Relaxed point defects in TeSe5 (C2)

Each is one defect in a periodic cell, named by the atoms that it adds and removes. Nearby atoms may have rearranged, and its site needn't be the most stable one. Unless it was free, the lattice is the bulk crystal's, which may come from another functional.

One interstitial H atom (HSe40Te8, charge +1), loosely relaxed in r2SCAN+rVV10:
49
Lattice="7.5536 8.5624 0.0042 -7.5536 8.5624 -0.0042 -7.438 0 10.3699" pbc="T T T"
Te -0.015 5.377 0.04
Te -3.784 7.528 -0.001
Te -0.032 9.6 0.037
Te -3.853 11.783 0.006
Te 3.756 11.845 0.007
Se 1.308 12.292 1.61
Se -2.89 5.886 1.834
Se -6.675 8.031 1.814
Se -3.042 14.459 1.831
Se 0.881 3.724 1.854
Se 0.847 7.958 1.871
Se -2.971 10.193 1.876
Se 4.619 10.192 1.872
H -1.382 13.235 2.903
Se -0.837 3.668 3.549
Se -4.611 5.847 3.53
Se -8.403 7.937 3.497
Se -0.869 7.888 3.562
Se -4.695 10.099 3.557
Se 2.924 10.122 3.558
Se -0.502 12.219 3.592
Se -4.683 14.395 3.564
Se -3.747 3.057 5.205
Se 0.041 5.122 5.218
Se -3.747 7.31 5.208
Se 0.038 9.309 5.246
Se -7.555 9.389 5.186
Se -3.793 11.602 5.179
Se -3.76 15.889 5.189
Se -7.357 5.356 5.262
Se -2.791 14.469 6.829
Se -6.595 3.813 6.892
Se -2.888 5.877 6.893
Se -6.708 7.939 6.893
Se 0.897 7.918 6.932
Se -10.428 10.188 6.871
Se -2.882 10.222 6.871
Se -6.617 12.233 6.877
Se -4.482 14.403 8.53
Se -8.319 3.742 8.555
Se -4.606 5.896 8.587
Se -8.442 7.977 8.614
Se -0.858 7.961 8.603
Se -12.158 10.117 8.552
Se -4.582 10.118 8.575
Se -8.308 12.22 8.577
Te -7.337 13.882 10.328
Te -7.488 1.083 10.367
Te -3.728 7.581 10.365

One interstitial H atom (HSe40Te8, charge -1), loosely relaxed in r2SCAN+rVV10:
49
Lattice="7.5536 8.5624 0.0042 -7.5536 8.5624 -0.0042 -7.438 0 10.3699" pbc="T T T"
Te 0.126 1.141 0.021
Te -0.01 9.6 0.039
Te -3.722 11.728 0.018
Te -3.804 7.477 0.056
Te 3.734 7.516 0.076
Te 3.637 11.922 0.103
Te -0.109 13.909 0.109
Se -2.926 5.852 1.817
Se -2.917 10.036 1.85
Se 4.703 10.256 1.828
Se 1.014 3.791 1.855
Se -6.654 8.027 1.887
Se 0.876 7.981 1.904
Se -2.933 14.446 1.899
Se 0.638 12.237 1.954
Se -0.716 3.667 3.533
Se -8.399 8.244 3.523
Se -1.175 12.115 3.539
Se -0.853 7.915 3.58
Se -4.638 10.042 3.558
Se 3.158 10.129 3.645
Se -4.653 14.378 3.604
Se -4.602 5.4 3.861
Se -8.039 5.227 5.045
Se 0.083 5.149 5.239
Se -3.644 7.124 5.221
Se 0.047 9.421 5.233
Se -7.433 9.599 5.197
Se -3.823 11.542 5.235
Se -3.317 2.931 5.288
Se -3.734 15.798 5.285
Se -6.056 4.338 5.832
Se -6.54 8.039 6.805
Se 0.93 8.01 6.921
Se -6.618 12.292 6.943
Se -2.719 5.881 6.974
Se -10.176 9.974 6.961
Se -2.922 10.189 6.981
Se -2.959 14.33 6.983
Se -7.999 3.686 8.536
Se -8.182 7.902 8.528
Se -12.007 10.13 8.516
Se -4.528 5.833 8.621
Se -0.762 8.052 8.64
Se -8.366 12.248 8.638
Se -4.644 10.149 8.661
Se -4.705 14.408 8.66
H -9.348 3.569 9.154
Te -7.269 5.399 10.357

One interstitial H atom (HSe40Te8, atomic moments summing to 0.7 μB), loosely relaxed in r2SCAN+rVV10:
49
Lattice="7.5536 8.5624 0.0042 -7.5536 8.5624 -0.0042 -7.438 0 10.3699" pbc="T T T"
Te 0.129 1.129 0.023
Te 0.154 5.413 0.048
Te -0.008 9.609 0.044
Te -3.74 11.734 0.016
Te -3.751 7.421 0.054
Te 3.714 7.535 0.087
Te 3.653 11.836 0.078
Te -0.117 13.93 0.1
Se -2.811 5.814 1.771
Se -2.931 10.028 1.835
Se 4.727 10.188 1.82
Se 1.017 3.775 1.887
Se -6.663 8.026 1.892
Se 0.869 7.998 1.924
Se 0.636 12.256 1.946
Se -2.956 14.468 1.904
Se -8.38 8.2 3.547
Se -1.202 12.082 3.465
Se -0.715 3.66 3.551
Se -0.851 7.96 3.602
Se -4.639 10.038 3.555
Se 3.163 10.089 3.628
Se -4.661 14.391 3.611
Se -4.612 5.561 3.832
Se -8.077 5.179 5.039
Se 0.057 5.165 5.247
Se -7.407 9.559 5.227
Se -3.811 11.545 5.226
Se -3.307 2.891 5.262
Se -3.655 7.216 5.27
Se 0.054 9.445 5.253
Se -3.737 15.817 5.29
Se -6.037 4.385 5.665
Se -6.538 8.007 6.84
Se 0.926 8.016 6.93
Se -6.631 12.313 6.945
Se -2.77 5.897 6.992
Se -10.192 9.972 6.962
Se -2.918 10.182 6.965
Se -2.967 14.366 7
Se -12.019 10.124 8.526
Se -7.941 3.706 8.567
Se -4.559 5.841 8.642
Se -8.199 7.908 8.561
Se -0.769 8.049 8.643
Se -4.652 10.126 8.637
Se -8.374 12.261 8.633
Se -4.707 14.373 8.667
H -9.312 3.544 9.129
